Relaxed point defects in SrCaO2 (I41/amd)

Each is one defect in a periodic cell, named by the atoms that it adds and removes. Nearby atoms may have rearranged, and its site needn't be the most stable one. Unless it was free, the lattice is the bulk crystal's, which may come from another functional.

One interstitial Ru atom (Ca16O32RuSr16, charge +2), loosely relaxed in r2SCAN:
65
Lattice="-9.9999 0 0 0 -9.9999 0 -5 -5 9.9263" pbc="T T T"
Ca -7.508 -7.533 0.003
Sr -5.175 -5.199 0.041
Sr -10.011 -4.982 0.026
Ca -7.509 -2.525 0.021
Sr -4.951 -0.044 0.019
O -7.423 -10.03 0.112
Sr -9.839 -9.864 0.054
O -2.445 -9.808 0.098
O -7.557 -5.02 0.108
O -2.581 -5.014 0.179
Ru -3.183 -3.28 0.725
O -7.53 -7.552 2.345
O -2.525 -7.554 2.41
O -2.581 -2.611 2.401
O -7.557 -2.528 2.395
Ca -7.491 -10.03 2.493
Ca -2.511 -9.975 2.49
Sr -5.036 -7.594 2.507
Sr -10.007 -7.52 2.498
Ca -7.551 -5.054 2.507
Sr -10.015 -2.531 2.478
O -4.994 -10.098 2.592
O -10.042 -10.041 2.576
O -10.116 -5.03 2.598
Ca -2.573 -5.23 2.663
O -5.128 -5.119 2.672
Sr -5.164 -2.586 2.69
O -7.564 -4.993 4.84
O -2.511 -10.065 4.862
O -7.505 -10.02 4.867
Sr -7.491 -7.518 4.905
O -2.553 -5.055 4.93
Sr -7.56 -12.48 4.975
Ca -10.017 -10.033 4.958
Ca -5.001 -10.032 4.977
Sr -12.462 -7.578 4.981
O -4.963 -7.574 5.047
O -9.996 -7.539 5.049
Ca -5.023 -5.08 5.018
Ca -10.03 -5.018 4.968
Sr -12.525 -2.545 5.031
O -5.033 -12.57 5.141
O -10.038 -12.531 5.067
Ca -4.797 -7.561 7.33
O -7.554 -7.471 7.343
Sr -7.55 -4.861 7.27
O -10.005 -10.034 7.388
Sr -7.516 -9.961 7.421
O -5.003 -9.998 7.373
Ca -9.958 -7.526 7.384
O -5.071 -5.158 7.448
O -10.006 -5.046 7.375
Ca -10.019 -12.508 7.457
Ca -5.025 -12.447 7.475
Sr -12.491 -10.038 7.451
O -12.423 -7.542 7.55
Sr -12.494 -5.034 7.469
O -12.52 -12.533 7.555
O -7.52 -12.442 7.55
Ca -6.792 -6.778 9.251
O -10.006 -12.583 9.839
O -5.003 -12.451 9.839
O -14.778 -7.482 9.808
Ca -7.51 -12.525 9.924
O -9.831 -7.618 9.922

One interstitial Ru atom (Ca16O32RuSr16, charge +4), relaxed in r2SCAN:
65
Lattice="-9.9999 0 0 0 -9.9999 0 -5 -5 9.9263" pbc="T T T"
Sr -9.954 -9.946 0.002
Ca -7.609 -7.604 0.025
Ca -7.605 -2.509 0.025
Sr -4.995 -0.009 0.013
O -7.478 -10.022 0.127
O -2.475 -9.96 0.114
O -7.61 -4.957 0.107
O -4.789 -2.645 0.094
O -2.586 -4.964 0.193
Ru -3.995 -4.071 1.015
O -2.753 -2.928 2.111
O -7.47 -7.461 2.368
O -2.469 -7.461 2.412
O -7.522 -2.487 2.398
Ca -7.54 -9.946 2.486
Ca -2.506 -9.804 2.492
Sr -9.94 -7.528 2.495
Sr -4.998 -7.469 2.475
Ca -7.577 -4.969 2.476
O -4.845 -4.847 2.493
Sr -9.988 -2.497 2.499
O -10.051 -10.022 2.551
O -4.967 -9.897 2.576
O -9.936 -5.002 2.602
Ca -2.171 -5.194 2.769
Sr -5.162 -2.213 2.814
O -7.466 -9.991 4.837
O -2.537 -10.033 4.804
O -7.408 -4.974 4.836
Ca -10.014 -10.009 4.911
Sr -7.474 -7.472 4.945
Sr -7.541 -12.484 5.01
Ca -5.031 -9.875 4.994
Sr -12.471 -7.514 5.033
O -9.978 -7.476 5.039
O -12.455 -5.006 4.953
Ca -9.919 -5.024 5.008
O -10.02 -2.553 5.03
Sr -12.501 -12.516 5.068
O -4.964 -7.44 5.059
Ca -4.969 -4.973 5.069
O -4.992 -12.499 5.155
O -10.022 -9.947 7.204
Sr -12.623 -9.968 7.306
Ca -9.966 -12.659 7.368
Sr -7.53 -9.968 7.36
O -5.052 -9.941 7.358
Ca -9.972 -7.508 7.351
Ca -4.982 -7.462 7.43
O -9.955 -5.049 7.372
Sr -7.462 -4.961 7.402
O -4.974 -4.983 7.378
Ca -5.049 -12.471 7.478
Sr -12.471 -5.009 7.489
O -7.517 -12.46 7.575
O -12.379 -12.435 7.609
O -12.415 -7.51 7.603
O -7.488 -7.472 7.558
Sr -10.466 -10.42 9.396
O -9.944 -12.604 9.842
O -5.02 -12.472 9.848
O -4.978 -7.47 9.842
Ca -7.238 -7.198 9.789
Ca -7.51 -12.575 9.923
Sr -5.002 -9.993 9.904

One interstitial Ru atom (Ca16O32RuSr16, atomic moments summing to 1.8 μB), loosely relaxed in r2SCAN:
65
Lattice="-9.9999 0 0 0 -9.9999 0 -5 -5 9.9263" pbc="T T T"
Sr -9.864 -9.87 0.031
Ca -7.502 -7.496 0.011
Sr -0.081 -4.947 0.037
Ca -7.47 -2.523 0.019
Sr -4.958 -0.078 0.034
O -7.445 -9.993 0.11
O -2.456 -9.811 0.091
O -2.6 -5.282 0.104
Sr -5.112 -5.105 0.051
O -7.573 -5.024 0.117
Ru -3.008 -3.361 0.82
O -2.53 -7.563 2.434
O -7.545 -7.542 2.358
Sr -10.099 -2.528 2.448
O -7.586 -2.509 2.403
Ca -7.508 -10.032 2.49
Ca -2.529 -10 2.511
Sr -5.045 -7.566 2.49
Sr -10.016 -7.524 2.489
Ca -7.565 -5.023 2.5
O -10.021 -10.027 2.574
O -5.051 -10.047 2.606
Ca -2.55 -5.239 2.623
O -10.087 -5.042 2.622
Sr -5.106 -2.568 2.586
O -2.603 -2.334 2.592
O -5.187 -5.116 2.692
Sr -7.553 -12.468 4.948
O -7.527 -10.006 4.874
O -2.523 -10.019 4.912
Sr -7.506 -7.51 4.901
O -7.582 -4.983 4.858
O -2.552 -5.038 4.927
Sr -12.53 -12.514 5.026
Ca -10.018 -10.023 4.97
Ca -5.023 -10.025 4.978
Sr -12.476 -7.558 4.983
O -4.978 -7.545 5.044
Ca -10.029 -5.01 4.978
Ca -5.025 -5.037 4.996
O -10.033 -12.524 5.074
O -5.046 -12.536 5.123
O -10.006 -7.529 5.057
O -7.49 -7.452 7.316
Ca -4.841 -7.521 7.34
Sr -7.539 -4.88 7.298
O -10.025 -10.025 7.365
O -5.023 -9.98 7.368
O -5.041 -5.055 7.407
O -10.003 -5.033 7.377
Ca -10.025 -12.497 7.467
O -7.524 -12.458 7.516
Ca -5.028 -12.452 7.465
Sr -12.517 -10.018 7.48
Sr -7.54 -9.953 7.486
O -12.441 -7.517 7.518
Ca -9.967 -7.529 7.454
Sr -12.492 -5.008 7.47
O -12.52 -12.51 7.571
Ca -6.869 -6.84 9.327
O -10.048 -12.574 9.835
O -4.987 -12.45 9.835
O -14.753 -7.43 9.752
Ca -7.532 -12.537 9.918
O -10.041 -7.59 9.887

One interstitial Ru atom (Ca16O32RuSr16, charge -2), loosely relaxed in r2SCAN:
65
Lattice="-9.9999 0 0 0 -9.9999 0 -5 -5 9.9263" pbc="T T T"
Sr -9.936 -9.915 0.012
Ca -7.495 -7.453 0.014
Ca -7.548 -2.511 0.001
Sr -5.018 -0.038 0.021
O -7.508 -9.923 0.114
O -2.508 -9.843 0.079
O -2.552 -5.456 0.126
O -7.556 -4.993 0.121
Sr -4.97 -4.932 0.075
Sr -0.119 -4.93 0.076
Ru -2.63 -3.564 1.086
O -2.514 -7.671 2.44
O -7.526 -7.571 2.358
Sr -10.132 -2.565 2.434
Sr -4.97 -2.562 2.423
O -7.561 -2.519 2.385
Ca -7.506 -10.063 2.478
Ca -2.528 -9.996 2.504
Sr -9.983 -7.563 2.467
Sr -5.038 -7.538 2.455
Ca -7.544 -5.006 2.493
O -9.98 -10.038 2.58
O -5.07 -10.026 2.591
Ca -2.417 -5.4 2.694
O -9.933 -5.128 2.703
O -5.217 -5.113 2.688
O -2.552 -2.182 2.708
Sr -7.521 -12.466 4.917
O -7.528 -10.003 4.879
Sr -7.51 -7.51 4.88
O -7.544 -4.976 4.891
Sr -12.526 -12.51 5.035
Ca -10.014 -10.037 4.974
Ca -5.032 -10.037 4.963
O -2.524 -10.008 4.958
Sr -12.501 -7.573 4.989
O -10.023 -7.541 5.035
O -4.998 -7.533 5.018
Ca -9.992 -5.01 5.002
Ca -5.026 -4.999 4.962
O -2.522 -5.036 4.977
O -10.016 -12.52 5.083
O -5.034 -12.515 5.089
O -7.525 -7.451 7.278
Ca -4.919 -7.502 7.347
Sr -7.519 -4.903 7.328
O -10.022 -10.008 7.353
O -5.031 -9.988 7.355
Ca -10.017 -7.51 7.438
O -10.002 -4.99 7.368
O -5.024 -4.98 7.357
Ca -10.018 -12.464 7.469
O -7.526 -12.473 7.489
Ca -5.035 -12.451 7.457
Sr -12.521 -10.007 7.515
O -12.538 -7.513 7.457
Sr -12.502 -5.007 7.492
O -12.527 -12.497 7.58
Sr -7.535 -9.942 7.58
Ca -7.127 -6.962 9.415
O -14.826 -7.362 9.656
O -10.33 -7.422 9.69
O -10.069 -12.516 9.819
O -4.981 -12.471 9.82
Ca -7.531 -12.589 9.902

One interstitial Ru atom (Ca16O32RuSr16, charge -1, atomic moments summing to 1 μB), loosely relaxed in r2SCAN:
65
Lattice="-9.9999 0 0 0 -9.9999 0 -5 -5 9.9263" pbc="T T T"
Sr -9.919 -9.893 0.012
Ca -7.5 -7.465 0.01
Sr -5.012 -0.043 0.025
O -7.498 -9.929 0.113
O -2.502 -9.835 0.074
O -2.55 -5.385 0.119
O -7.554 -5.011 0.119
Sr -5.03 -4.968 0.058
Sr -0.078 -4.945 0.062
Ru -2.636 -3.578 1.106
O -2.518 -7.663 2.433
O -7.528 -7.561 2.368
Sr -10.075 -2.549 2.448
O -7.554 -2.514 2.392
Ca -7.509 -10.039 2.485
Ca -2.522 -9.975 2.508
Sr -9.985 -7.558 2.474
Sr -5.05 -7.551 2.457
Ca -7.541 -5.019 2.5
Sr -5.028 -2.554 2.452
O -9.981 -10.039 2.576
O -5.068 -10.035 2.601
O -2.54 -2.187 2.604
Ca -2.488 -5.43 2.727
O -9.943 -5.111 2.687
O -5.187 -5.111 2.682
Sr -7.53 -12.467 4.933
O -7.523 -10.003 4.888
O -2.522 -10.02 4.938
Sr -7.514 -7.51 4.908
O -7.541 -4.981 4.884
Sr -2.53 -12.514 5.003
Ca -10.011 -10.032 4.969
Ca -5.027 -10.039 4.971
Sr -12.499 -7.585 5.008
O -10.025 -7.537 5.039
O -4.999 -7.539 5.022
Ca -10 -5.014 4.999
Ca -5.041 -5.014 4.975
O -2.528 -5.041 4.969
O -10.024 -12.518 5.063
O -5.036 -12.524 5.072
O -7.547 -7.458 7.326
Ca -4.896 -7.497 7.347
Sr -7.531 -4.899 7.325
O -10.022 -10.008 7.357
O -5.026 -9.984 7.364
Ca -10.014 -7.498 7.446
O -10.009 -4.984 7.372
O -5.038 -4.998 7.37
Ca -10.018 -12.463 7.458
O -7.525 -12.471 7.497
Ca -5.021 -12.446 7.451
Sr -12.519 -10.017 7.5
Sr -7.529 -9.956 7.531
O -12.535 -7.517 7.47
Sr -12.506 -5.005 7.48
O -12.53 -12.503 7.557
Ca -7.075 -6.937 9.42
O -14.83 -7.374 9.683
O -10.302 -7.45 9.721
O -10.071 -12.513 9.815
O -4.993 -12.457 9.819
Ca -7.533 -12.565 9.901
Ca -12.536 -7.497 9.921

One interstitial Ru atom (Ca16O32RuSr16, charge +1, atomic moments summing to 2.8 μB), loosely relaxed in r2SCAN:
65
Lattice="-9.9999 0 0 0 -9.9999 0 -5 -5 9.9263" pbc="T T T"
Sr -9.875 -9.866 0.033
Ca -7.505 -7.502 0.002
Sr -5.148 -5.089 0.008
Sr -0.047 -4.962 0.026
Ca -7.492 -2.501 0.011
Sr -4.977 -0.055 0.034
O -7.456 -9.993 0.112
O -2.469 -9.802 0.08
O -2.606 -5.21 0.071
O -7.574 -5.007 0.111
Ru -2.886 -3.501 1.001
O -2.524 -7.598 2.435
O -7.537 -7.536 2.355
O -7.581 -2.517 2.388
Ca -7.512 -10.019 2.491
Ca -2.523 -9.949 2.51
Sr -5.051 -7.561 2.478
Sr -9.994 -7.534 2.49
Ca -7.548 -5.036 2.5
Sr -10.054 -2.516 2.461
O -2.594 -2.259 2.481
O -10.022 -10.025 2.576
O -5.057 -10.039 2.606
O -10.104 -5.045 2.626
Sr -5.144 -2.533 2.579
O -5.145 -5.093 2.668
Ca -2.517 -5.386 2.755
O -7.573 -4.98 4.846
Sr -7.554 -12.464 4.948
O -7.526 -10.002 4.87
O -2.524 -10.033 4.901
Sr -7.507 -7.503 4.911
Sr -2.536 -12.518 5.01
Ca -10.022 -10.029 4.963
Ca -5.022 -10.014 4.971
Sr -12.478 -7.588 5.039
O -4.98 -7.537 5.037
Ca -10.023 -5.018 4.989
Ca -5.038 -5.032 4.996
O -2.551 -5.045 4.964
O -10.039 -12.532 5.055
O -5.041 -12.536 5.103
O -10.012 -7.531 5.058
Ca -4.852 -7.52 7.344
Sr -7.536 -4.862 7.28
Ca -10.033 -12.499 7.45
O -10.034 -10.029 7.36
Sr -7.541 -9.967 7.432
O -5.029 -9.986 7.366
O -7.526 -7.462 7.352
O -5.056 -5.08 7.416
O -10 -5.034 7.381
O -7.527 -12.453 7.517
Ca -5.03 -12.443 7.457
Sr -12.528 -10.03 7.464
O -12.452 -7.525 7.549
Ca -9.968 -7.526 7.451
Sr -12.493 -5.01 7.478
O -12.527 -12.515 7.55
Ca -6.95 -6.819 9.334
O -14.81 -7.417 9.744
O -10.04 -12.547 9.824
O -4.999 -12.445 9.83
Ca -7.533 -12.532 9.903
O -9.914 -7.585 9.905

One interstitial Ru atom (Ca16O32RuSr16, charge +3, atomic moments summing to 0.9 μB), relaxed in r2SCAN:
65
Lattice="-9.9999 0 0 0 -9.9999 0 -5 -5 9.9263" pbc="T T T"
Sr -4.968 -9.994 0.009
Ca -7.522 -7.523 0.008
Ca -2.511 -7.544 0
Sr -5.196 -5.22 0.031
Sr -10.008 -4.967 0.033
Ca -7.539 -2.513 0.024
O -7.431 -10.028 0.12
Sr -9.83 -9.826 0.105
O -2.459 -9.824 0.106
O -7.554 -5.003 0.109
O -2.607 -4.865 0.202
Ru -3.259 -3.162 0.707
O -7.528 -7.54 2.348
O -2.57 -2.644 2.322
O -2.526 -7.53 2.401
O -7.55 -2.519 2.395
Ca -7.488 -10.014 2.503
Ca -2.511 -9.926 2.49
Sr -5.042 -7.584 2.516
Sr -10.002 -7.507 2.515
Ca -7.551 -5.044 2.504
Sr -9.99 -2.522 2.498
O -4.977 -10.112 2.583
O -10.052 -10.036 2.592
O -5.08 -5.083 2.644
O -10.135 -5.017 2.596
Ca -2.559 -5.233 2.675
Sr -5.205 -2.575 2.761
O -7.562 -4.98 4.827
O -2.523 -10.062 4.854
O -7.503 -10.013 4.866
Sr -7.503 -7.51 4.916
O -2.571 -5.042 4.93
Sr -7.579 -12.464 4.994
Ca -10.028 -10.026 4.968
Ca -5.009 -10.018 4.983
Sr -12.468 -7.57 4.983
O -4.969 -7.564 5.048
O -10.01 -7.532 5.046
Ca -5.042 -5.078 5.031
Ca -10.053 -5.012 4.966
Sr -12.537 -12.538 5.065
O -10.051 -12.53 5.072
O -5.045 -12.575 5.166
Sr -7.594 -4.829 7.242
Ca -4.784 -7.602 7.323
Sr -12.503 -10.037 7.449
O -10.017 -10.029 7.408
O -5.017 -10.001 7.377
Sr -7.53 -9.94 7.406
Ca -9.983 -7.517 7.354
O -7.598 -7.469 7.366
O -10.03 -5.044 7.374
Ca -10.043 -12.505 7.453
Ca -5.046 -12.438 7.492
O -5.128 -5.219 7.504
Sr -12.52 -5.029 7.477
O -12.537 -12.529 7.568
O -7.536 -12.421 7.57
O -12.427 -7.538 7.559
Ca -6.707 -6.692 9.155
O -10.003 -12.564 9.841
O -14.803 -7.484 9.841
O -5.021 -12.432 9.852
O -9.821 -7.594 9.889
